Relaxed structures: In0.8125Ga0.1875As/In0.8125Ga0.1875P on InP(001)

Each layer is strained to the substrate's lattice, and an alloy is one quasirandom cell.

A superlattice of the two layers (As24Ga10In38P24), relaxed in r2SCAN:
96
Lattice="8.3226 0 0 0 8.3226 0 0 0 35.5114" pbc="T T T"
Ga 4.216 4.21 0.748
In 8.262 8.269 0.748
In 8.276 4.202 0.754
In 4.208 8.283 0.762
As 2.183 4.198 2.136
As 6.146 4.256 2.292
As 2.079 8.302 2.253
As 6.226 8.216 2.411
In 2.123 2.126 3.74
In 6.208 2.112 3.81
In 2.11 6.208 3.798
Ga 6.197 6.197 3.818
As 8.225 6.224 5.222
As 0.024 2.086 5.291
As 4.244 6.147 5.34
As 4.145 2.176 5.407
Ga 4.174 4.174 6.836
In 8.314 4.173 6.837
In 4.171 8.307 6.844
In 8.309 8.3 6.836
As 2.181 4.176 8.291
As 6.144 4.161 8.308
As 6.232 0.002 8.428
As 2.088 8.316 8.41
In 2.122 2.123 9.943
In 6.206 2.122 9.944
In 2.121 6.206 9.941
In 6.203 6.203 9.943
As 8.316 2.088 11.476
As 0.001 6.232 11.458
As 4.176 2.182 11.594
As 4.16 6.144 11.577
In 8.307 4.171 13.042
In 4.173 8.314 13.047
In 8.299 8.309 13.05
Ga 4.174 4.175 13.05
As 2.176 4.146 14.478
As 6.146 4.245 14.546
As 2.086 0.024 14.594
As 6.222 8.226 14.664
In 2.127 2.124 16.146
In 6.208 2.111 16.088
In 2.112 6.208 16.075
Ga 6.196 6.198 16.067
As 8.216 6.227 17.474
As 8.302 2.08 17.633
As 4.256 6.145 17.594
As 4.198 2.185 17.751
Ga 4.21 4.216 19.141
In 8.282 4.209 19.122
In 4.201 8.276 19.131
In 8.269 8.262 19.138
P 2.183 4.196 20.422
P 2.086 8.3 20.538
P 6.148 4.272 20.565
P 6.219 8.206 20.682
In 2.122 2.123 21.924
In 6.207 2.113 21.977
In 2.113 6.208 21.98
Ga 6.199 6.202 22.001
P 8.222 6.226 23.3
P 0.016 2.088 23.358
P 4.252 6.143 23.417
P 4.151 2.182 23.474
Ga 4.179 4.173 24.803
In 8.311 4.172 24.801
In 4.175 8.311 24.812
In 8.307 8.305 24.804
P 2.185 4.174 26.149
P 6.141 4.158 26.174
P 6.232 0.004 26.293
P 2.09 8.318 26.267
In 2.122 2.123 27.699
In 6.206 2.121 27.707
In 2.12 6.206 27.691
In 6.203 6.203 27.699
P 8.317 2.09 29.131
P 0.004 6.232 29.106
P 4.173 2.185 29.248
P 4.158 6.142 29.223
Ga 4.172 4.179 30.593
In 8.31 4.175 30.587
In 4.171 8.311 30.598
In 8.305 8.308 30.594
P 2.182 4.151 31.923
P 2.087 0.015 32.041
P 6.142 4.252 31.981
P 6.225 8.223 32.099
In 6.208 2.114 33.418
In 2.112 6.206 33.422
Ga 6.2 6.199 33.398
In 2.123 2.122 33.475
P 8.205 6.22 34.717
P 4.27 6.146 34.835
P 8.3 2.086 34.861
P 4.196 2.184 34.977
